Relaxed structures: Fm-3m LaSb(100) on P6/mmm TaB2(0001)

6 cells of LaSb(100) on 15 of TaB2(0001), with [01-1] along [11-20]; the film is strained by +0.0% and −3.8% in the plane and +0.5% along its normal. The learned potential PET-MAD placed the film on the substrate, for up to three pairs of terminations. DFT then relaxed up to 6 Å on each side of the interface, with the rest of the substrate held and the rest of the film rigid, and the same atoms of each slab alone.

The interface (120 B, 24 La, 24 Sb and 60 Ta atoms), relaxed in r2SCAN+rVV10:
228
Lattice="-9.2459 0 0 4.623 -13.3453 0 0 0 38.4" pbc="T T F"
B -3.081 -12.458 7.174
B 0.001 -12.458 7.174
B 3.083 -12.458 7.174
B -4.621 -11.568 7.175
B -1.539 -11.568 7.175
B 1.543 -11.568 7.175
B -4.622 -9.789 7.174
B -1.54 -9.789 7.174
B 1.542 -9.789 7.174
B -6.162 -8.899 7.175
B -3.08 -8.899 7.175
B 0.002 -8.899 7.175
B -6.163 -7.12 7.174
B -3.081 -7.12 7.174
B 0.001 -7.12 7.174
B -4.621 -6.23 7.175
B -1.539 -6.23 7.175
B 1.543 -6.23 7.175
B -4.622 -4.451 7.174
B -1.54 -4.451 7.174
B 1.542 -4.451 7.174
B -6.162 -3.561 7.175
B -3.08 -3.561 7.175
B 0.002 -3.561 7.175
B -6.163 -1.782 7.174
B -3.081 -1.782 7.174
B 0.001 -1.782 7.174
B -7.703 -0.891 7.175
B -4.621 -0.891 7.175
B -1.539 -0.891 7.175
Ta -3.082 -10.679 8.803
Ta 0 -10.679 8.803
Ta 3.082 -10.679 8.803
Ta -4.623 -8.009 8.803
Ta -1.541 -8.009 8.803
Ta 1.541 -8.009 8.803
Ta -6.164 -5.34 8.803
Ta -3.082 -5.34 8.803
Ta 0 -5.34 8.803
Ta -7.705 -2.671 8.803
Ta -4.623 -2.671 8.803
Ta -1.541 -2.671 8.803
Ta -6.164 -0.002 8.803
Ta -3.082 -0.002 8.803
Ta 0 -0.002 8.803
B -3.083 -12.456 10.439
B -0.001 -12.456 10.439
B 3.081 -12.456 10.439
B -4.623 -11.567 10.439
B -1.541 -11.567 10.439
B 1.541 -11.567 10.439
B -4.624 -9.787 10.439
B -1.542 -9.787 10.439
B 1.54 -9.787 10.439
B -3.082 -8.897 10.439
B 0 -8.897 10.439
B 3.082 -8.897 10.439
B -6.165 -7.118 10.439
B -3.083 -7.118 10.439
B -0.001 -7.118 10.439
B -4.623 -6.228 10.439
B -1.541 -6.228 10.439
B 1.541 -6.228 10.439
B -4.624 -4.449 10.439
B -1.542 -4.449 10.439
B 1.54 -4.449 10.439
B -6.164 -3.559 10.439
B -3.082 -3.559 10.439
B 0 -3.559 10.439
B -6.165 -1.78 10.439
B -3.083 -1.78 10.439
B -0.001 -1.78 10.439
B -7.705 -0.89 10.439
B -4.623 -0.89 10.439
B -1.541 -0.89 10.439
Ta -3.082 -10.676 12.081
Ta 0 -10.676 12.081
Ta 3.082 -10.676 12.081
Ta -4.623 -8.007 12.081
Ta -1.541 -8.007 12.081
Ta 1.541 -8.007 12.081
Ta -6.164 -5.338 12.081
Ta -3.082 -5.338 12.081
Ta 0 -5.338 12.081
Ta -7.705 -2.669 12.081
Ta -4.623 -2.669 12.081
Ta -1.541 -2.669 12.081
Ta -6.164 0 12.081
Ta -3.082 0 12.081
Ta 0 0 12.081
B -3.082 -12.456 13.736
B 0 -12.456 13.736
B 3.082 -12.456 13.736
B -4.623 -11.566 13.736
B -1.541 -11.566 13.736
B 1.541 -11.566 13.736
B -4.623 -9.787 13.736
B -1.541 -9.787 13.736
B 1.541 -9.787 13.736
B -3.082 -8.897 13.736
B 0 -8.897 13.736
B 3.082 -8.897 13.736
B -6.164 -7.117 13.736
B -3.082 -7.117 13.736
B 0 -7.117 13.736
B -4.623 -6.228 13.736
B -1.541 -6.228 13.736
B 1.541 -6.228 13.736
B -4.623 -4.448 13.736
B -1.541 -4.448 13.736
B 1.541 -4.448 13.736
B -6.164 -3.559 13.736
B -3.082 -3.559 13.736
B 0 -3.559 13.736
B -6.164 -1.779 13.736
B -3.082 -1.779 13.736
B 0 -1.779 13.736
B -7.705 -0.89 13.736
B -4.623 -0.89 13.736
B -1.541 -0.89 13.736
Ta 1.541 -13.341 15.387
Ta -3.08 -10.677 15.379
Ta -0.002 -10.671 15.366
Ta 3.076 -10.68 15.381
Ta -4.623 -8.014 15.382
Ta -1.535 -8.006 15.389
Ta 1.538 -7.999 15.388
Ta -6.161 -5.346 15.389
Ta -3.088 -5.339 15.389
Ta 0 -5.331 15.382
Ta -7.699 -2.666 15.381
Ta -4.621 -2.674 15.366
Ta -1.544 -2.668 15.379
Ta -6.164 -0.004 15.387
Ta 0 0 15.384
B -0.001 -12.43 17.023
B -1.531 -11.545 17.04
B 1.539 -11.549 17.04
B -3.074 -8.913 17.046
B 3.08 -8.913 17.045
B -6.166 -7.13 17.047
B -3.084 -7.131 17.046
B -0.003 -7.104 17.032
B -4.62 -6.242 17.032
B -1.539 -6.214 17.046
B 1.544 -6.216 17.047
B -7.703 -4.433 17.045
B -1.549 -4.432 17.046
B -6.162 -1.796 17.04
B -3.092 -1.801 17.04
B -4.622 -0.915 17.023
B -3.093 -12.457 17.05
B 3.087 -12.456 17.051
B -4.619 -11.571 17.054
B -4.626 -9.811 17.057
B -1.53 -9.791 17.062
B 1.524 -9.793 17.061
B 0.002 -8.911 17.078
B -4.625 -4.435 17.078
B -6.147 -3.553 17.061
B -3.093 -3.554 17.062
B 0.003 -3.535 17.058
B -0.004 -1.775 17.054
B -7.71 -0.889 17.051
B -1.53 -0.889 17.05
Ta -1.517 -13.341 18.476
Ta -3.106 -0.005 18.476
Ta -3.066 -10.694 18.588
Ta 3.062 -10.693 18.587
Ta -4.622 -8.03 18.563
Ta -1.521 -7.996 18.56
Ta 1.522 -7.998 18.557
Ta -6.144 -5.348 18.557
Ta -3.101 -5.35 18.56
Ta -0.001 -5.316 18.563
Ta -7.685 -2.653 18.587
Ta -1.557 -2.652 18.588
Ta 0 0 18.674
Ta 0.001 -10.728 18.76
Ta -4.624 -2.618 18.761
Sb -0.005 -6.902 20.901
Sb -4.618 -6.446 20.901
Sb -4.622 -11.302 20.955
Sb -0.001 -2.046 20.956
La -6.748 0.001 21.437
La -2.498 -0.004 21.437
La -2.437 -8.948 21.531
La 2.444 -8.945 21.528
La -7.067 -4.404 21.528
La -2.186 -4.4 21.531
Sb 0.004 -10.958 21.593
Sb -4.628 -2.391 21.593
La -4.621 -11.14 24.721
La 0.001 -11.104 24.713
Sb -2.354 -8.885 24.738
Sb 2.356 -8.884 24.736
La -0.001 -6.704 24.719
La -4.621 -6.647 24.719
Sb -6.978 -4.467 24.736
Sb -2.268 -4.466 24.738
La -4.622 -2.247 24.713
La -0.001 -2.211 24.721
Sb -6.947 -0.004 24.675
Sb -2.298 -0.003 24.675
Sb -4.625 -11.125 27.965
Sb -0.002 -11.125 27.965
La -2.309 -8.9 27.986
La 2.314 -8.9 27.986
Sb -4.625 -6.676 27.965
Sb -0.002 -6.676 27.965
La -6.932 -4.452 27.986
La -2.309 -4.452 27.986
Sb -4.625 -2.228 27.965
Sb -0.002 -2.228 27.965
La -6.932 -0.003 27.986
La -2.309 -0.003 27.986
La -4.622 -11.115 31.134
La 0.001 -11.115 31.134
La -4.622 -6.667 31.134
La 0.001 -6.667 31.134
La -4.622 -2.218 31.134
La 0.001 -2.218 31.134
Sb -2.313 -13.341 31.297
Sb 2.31 -13.341 31.297
Sb -2.313 -8.893 31.297
Sb 2.31 -8.893 31.297
Sb -6.936 -4.444 31.297
Sb -2.313 -4.444 31.297

The strained slab of Fm-3m LaSb(100) alone (24 La and 24 Sb atoms), relaxed in r2SCAN+rVV10:
48
Lattice="-9.2459 0 0 4.623 -13.3453 0 0 0 23.04" pbc="T T F"
Sb -4.623 -11.12 6.573
Sb 0 -11.12 6.573
Sb -4.623 -6.672 6.573
Sb 0 -6.671 6.573
Sb -4.623 -2.223 6.573
Sb 0 -2.223 6.573
La -2.311 -8.897 6.682
La 2.312 -8.897 6.682
La -6.934 -4.448 6.682
La -2.311 -4.448 6.682
La -6.934 0 6.682
La -2.311 0 6.682
La -4.621 -11.127 9.859
La 0.002 -11.127 9.859
Sb -2.31 -8.903 9.891
Sb 2.313 -8.903 9.892
La -4.621 -6.679 9.859
La 0.002 -6.679 9.859
Sb -6.933 -4.454 9.891
Sb -2.31 -4.454 9.891
La -4.621 -2.23 9.859
La 0.002 -2.23 9.859
Sb -6.933 -0.006 9.891
Sb -2.31 -0.006 9.892
Sb -4.62 -11.137 13.143
Sb 0.003 -11.137 13.143
Sb -4.62 -6.689 13.143
Sb 0.003 -6.689 13.143
Sb -4.62 -2.24 13.143
Sb 0.003 -2.24 13.143
La -2.304 -8.913 13.163
La 2.319 -8.913 13.163
La -6.927 -4.464 13.163
La -2.304 -4.464 13.163
La -6.927 -0.016 13.163
La -2.304 -0.016 13.163
La -4.617 -11.128 16.311
La 0.006 -11.128 16.311
La -4.617 -6.679 16.311
La 0.006 -6.679 16.311
La -4.617 -2.231 16.311
La 0.006 -2.231 16.311
Sb -2.308 -8.905 16.475
Sb 2.315 -8.905 16.475
Sb -6.931 -4.457 16.475
Sb -2.308 -4.457 16.475
Sb -6.931 -0.008 16.475
Sb -2.308 -0.008 16.475

The interface (120 B, 24 La, 24 Sb and 60 Ta atoms), relaxed in r2SCAN+rVV10:
228
Lattice="-9.2459 0 0 4.623 -13.3453 0 0 0 38.4" pbc="T T F"
Ta -3.084 -10.677 7.33
Ta -0.002 -10.677 7.33
Ta 3.08 -10.677 7.33
Ta -4.625 -8.008 7.33
Ta -1.543 -8.008 7.33
Ta 1.539 -8.008 7.33
Ta -6.166 -5.339 7.33
Ta -3.084 -5.339 7.33
Ta -0.002 -5.339 7.33
Ta -7.707 -2.67 7.33
Ta -4.625 -2.67 7.33
Ta -1.543 -2.67 7.33
Ta -6.166 -0.001 7.33
Ta -3.084 -0.001 7.33
Ta -0.002 -0.001 7.33
B -3.084 -12.455 8.883
B -0.002 -12.455 8.883
B 3.08 -12.455 8.883
B -4.625 -11.567 8.883
B -1.543 -11.567 8.883
B 1.539 -11.567 8.883
B -4.625 -9.786 8.883
B -1.543 -9.786 8.883
B 1.54 -9.786 8.883
B -3.084 -8.898 8.883
B -0.002 -8.898 8.883
B 3.08 -8.898 8.883
B -6.165 -7.117 8.883
B -3.084 -7.117 8.883
B -0.002 -7.117 8.883
B -4.625 -6.229 8.883
B -1.543 -6.229 8.883
B 1.539 -6.229 8.883
B -4.625 -4.448 8.883
B -1.543 -4.448 8.883
B 1.54 -4.448 8.883
B -6.166 -3.56 8.883
B -3.084 -3.56 8.883
B -0.002 -3.56 8.883
B -6.165 -1.779 8.883
B -3.084 -1.779 8.883
B -0.002 -1.779 8.883
B -7.707 -0.891 8.883
B -4.625 -0.891 8.883
B -1.543 -0.891 8.883
Ta -3.082 -10.678 10.548
Ta 0 -10.678 10.548
Ta 3.082 -10.678 10.548
Ta -4.623 -8.009 10.548
Ta -1.541 -8.009 10.548
Ta 1.541 -8.009 10.548
Ta -6.164 -5.339 10.548
Ta -3.082 -5.339 10.548
Ta 0 -5.339 10.548
Ta -7.705 -2.67 10.548
Ta -4.623 -2.67 10.548
Ta -1.541 -2.67 10.548
Ta -6.164 -0.001 10.548
Ta -3.082 -0.001 10.548
Ta 0 -0.001 10.548
B -3.082 -12.456 12.205
B 0 -12.456 12.205
B 3.082 -12.456 12.205
B -4.623 -11.566 12.205
B -1.541 -11.566 12.205
B 1.541 -11.566 12.205
B -4.623 -9.787 12.205
B -1.541 -9.787 12.205
B 1.541 -9.787 12.205
B -3.082 -8.897 12.205
B 0 -8.897 12.205
B 3.082 -8.897 12.205
B -6.164 -7.117 12.205
B -3.082 -7.117 12.205
B 0 -7.117 12.205
B -4.623 -6.228 12.205
B -1.541 -6.228 12.205
B 1.541 -6.228 12.205
B -4.623 -4.448 12.205
B -1.541 -4.448 12.205
B 1.541 -4.448 12.205
B -6.164 -3.559 12.205
B -3.082 -3.559 12.205
B 0 -3.559 12.205
B -6.164 -1.779 12.205
B -3.082 -1.779 12.205
B 0 -1.779 12.205
B -7.705 -0.89 12.205
B -4.623 -0.89 12.205
B -1.541 -0.89 12.205
Ta -3.082 -10.676 13.86
Ta 0 -10.676 13.86
Ta 3.082 -10.676 13.86
Ta -4.623 -8.007 13.86
Ta -1.541 -8.007 13.86
Ta 1.541 -8.007 13.86
Ta -6.164 -5.338 13.86
Ta -3.082 -5.338 13.86
Ta 0 -5.338 13.86
Ta -7.705 -2.669 13.86
Ta -4.623 -2.669 13.86
Ta -1.541 -2.669 13.86
Ta -6.164 0 13.86
Ta -3.082 0 13.86
Ta 0 0 13.86
B -3.078 -12.452 15.499
B 0 -12.457 15.525
B 3.075 -12.452 15.499
B -4.621 -11.559 15.504
B -1.527 -11.567 15.527
B 1.532 -11.567 15.526
B -4.625 -9.79 15.512
B -1.533 -9.783 15.529
B 1.529 -9.783 15.529
B -3.079 -8.898 15.51
B 0.001 -8.893 15.534
B 3.08 -8.9 15.51
B -6.166 -7.117 15.505
B -3.084 -7.117 15.506
B -0.002 -7.117 15.508
B -4.62 -6.23 15.502
B -1.532 -6.231 15.519
B 1.537 -6.231 15.515
B -4.623 -4.453 15.53
B -1.54 -4.447 15.52
B 1.538 -4.447 15.518
B -6.156 -3.563 15.522
B -3.085 -3.563 15.522
B 0.001 -3.556 15.521
B -6.156 -1.779 15.52
B -3.094 -1.779 15.524
B -0.002 -1.783 15.499
B -7.698 -0.892 15.497
B -4.621 -0.889 15.513
B -1.544 -0.892 15.497
Ta -3.057 -10.68 17.144
Ta 3.057 -10.683 17.147
Ta -4.623 -8.005 17.099
Ta -6.171 -5.364 17.145
Ta -3.072 -5.362 17.148
Ta 0.003 -5.34 17.137
Ta -7.687 -2.65 17.148
Ta 0 -0.001 17.059
Ta -0.001 -10.68 17.198
Ta -1.545 -7.987 17.155
Ta 1.546 -7.985 17.151
Ta -4.623 -2.666 17.161
Ta -1.559 -2.652 17.15
Ta -6.169 -0.011 17.154
Ta -3.075 -0.009 17.154
B -3.109 -12.467 18.744
B 3.108 -12.468 18.748
B -4.625 -9.806 18.733
B -6.147 -8.9 18.744
B -3.098 -8.899 18.741
B 0.002 -3.534 18.733
B 0 -12.454 18.758
B -4.62 -11.563 18.755
B 0.002 -8.897 18.782
B 0.001 -7.119 18.785
B -4.621 -6.226 18.804
B -4.624 -4.464 18.76
B -1.533 -4.429 18.759
B 1.535 -4.429 18.757
B -6.162 -3.58 18.79
B -3.083 -3.58 18.787
B 0.001 -1.776 18.788
B -7.727 -0.878 18.794
B -4.62 -0.896 18.756
B -1.514 -0.878 18.799
B -1.546 -11.581 18.919
B 1.55 -11.579 18.918
B -1.552 -9.774 18.886
B 1.551 -9.774 18.878
B -6.152 -7.132 18.862
B -3.097 -7.133 18.861
B -1.53 -6.207 18.916
B 1.534 -6.207 18.909
B -6.161 -1.788 18.93
B -3.085 -1.789 18.938
La -4.61 -13.12 21.087
La -4.609 -8.58 21.114
La 0.014 -4.356 21.229
Sb -2.199 -10.882 21.283
Sb 2.241 -10.884 21.304
Sb -6.882 -6.434 21.332
Sb -2.329 -6.443 21.343
La 0.027 -13.143 21.374
La 0.024 -8.631 21.427
La -4.602 -4.102 21.363
Sb -6.935 -1.963 21.355
Sb -2.273 -1.968 21.368
Sb -4.598 -13.099 24.549
Sb -4.599 -8.668 24.548
La -2.295 -10.888 24.569
La 2.343 -10.888 24.574
La -6.906 -6.437 24.615
La -2.291 -6.437 24.615
Sb -4.6 -4.223 24.63
Sb 0.025 -4.205 24.584
La -6.92 -1.979 24.599
La -2.279 -1.98 24.603
Sb 0.022 -13.109 24.651
Sb 0.024 -8.653 24.66
La -4.597 -13.109 27.873
La 0.026 -13.109 27.873
Sb -2.29 -10.885 27.852
Sb 2.333 -10.885 27.852
La -4.597 -8.66 27.873
La 0.026 -8.66 27.873
Sb -6.912 -6.436 27.852
Sb -2.289 -6.436 27.852
La -4.597 -4.212 27.873
La 0.026 -4.212 27.873
Sb -6.912 -1.988 27.852
Sb -2.289 -1.988 27.852
La -2.287 -10.875 31.021
La 2.336 -10.875 31.021
La -6.91 -6.427 31.021
La -2.287 -6.427 31.021
La -6.91 -1.978 31.021
La -2.287 -1.978 31.021
Sb -4.601 -13.101 31.184
Sb 0.022 -13.101 31.184
Sb -4.601 -8.652 31.184
Sb 0.022 -8.652 31.184
Sb -4.601 -4.204 31.184
Sb 0.022 -4.204 31.184
